Relaxed structures: KInH

Films of KInH with (11-20) faces were cut to different thicknesses. Each has the bulk's composition, and bare surfaces. Indices refer to the conventional cell of the ordered crystal (R-3m). The in-plane lattice was held at the bulk's, and all atoms relaxed.

The (11-20) surface of KInH (R-3m), 5.1 Å film, relaxed in PBEsol (VASP):
12
Lattice="7.5026 0.0001 0 -3.4329 8.0919 0 0 0 15.5375" pbc="T T F"
K 3.816 3.145 6.368
K 0.254 4.947 6.368
H 1.304 2.321 6.535
H 2.765 5.771 6.535
In -0.371 1.394 6.598
In 4.44 6.698 6.598
In 6.157 2.652 8.939
In -2.087 5.44 8.939
H 4.482 1.725 9.003
H -0.412 6.367 9.003
K 1.97 0.901 9.17
K 2.1 7.191 9.17

The (11-20) surface of KInH (R-3m), 7.6 Å film, relaxed in PBEsol (VASP):
18
Lattice="7.5026 0.0001 0 -3.4329 8.0919 0 0 0 18.0751" pbc="T T F"
K 3.862 3.179 6.444
K 0.208 4.913 6.444
In -0.36 1.411 6.624
In 4.43 6.681 6.624
H 1.354 2.273 6.653
H 2.716 5.819 6.653
K 2.019 0.809 9.038
H 4.402 1.892 9.038
In 6.151 2.655 9.038
In -2.081 5.437 9.038
H -0.332 6.2 9.038
K 2.051 7.283 9.038
H 1.354 2.273 11.422
H 2.716 5.819 11.422
In -0.36 1.411 11.451
In 4.43 6.681 11.451
K 3.862 3.179 11.631
K 0.208 4.913 11.631

The (11-20) surface of KInH (R-3m), 10.2 Å film, relaxed in PBEsol (VASP):
24
Lattice="7.5026 0.0001 0 -3.4329 8.0919 0 0 0 20.6126" pbc="T T F"
K 3.859 3.157 6.356
K 0.211 4.935 6.356
In -0.37 1.411 6.534
In 4.439 6.681 6.534
H 1.335 2.291 6.623
H 2.735 5.801 6.623
H 4.412 1.863 9.049
In 6.17 2.621 9.003
In -2.101 5.471 9.003
H -0.343 6.229 9.049
K 1.955 0.819 9.058
K 2.115 7.273 9.058
In -0.384 1.425 11.609
H 1.374 2.183 11.564
K 3.831 3.227 11.554
K 0.238 4.865 11.554
H 2.696 5.909 11.564
In 4.454 6.667 11.609
H 4.451 1.755 13.989
H -0.382 6.337 13.989
In 6.156 2.635 14.079
In -2.086 5.457 14.079
K 1.927 0.889 14.257
K 2.142 7.203 14.257
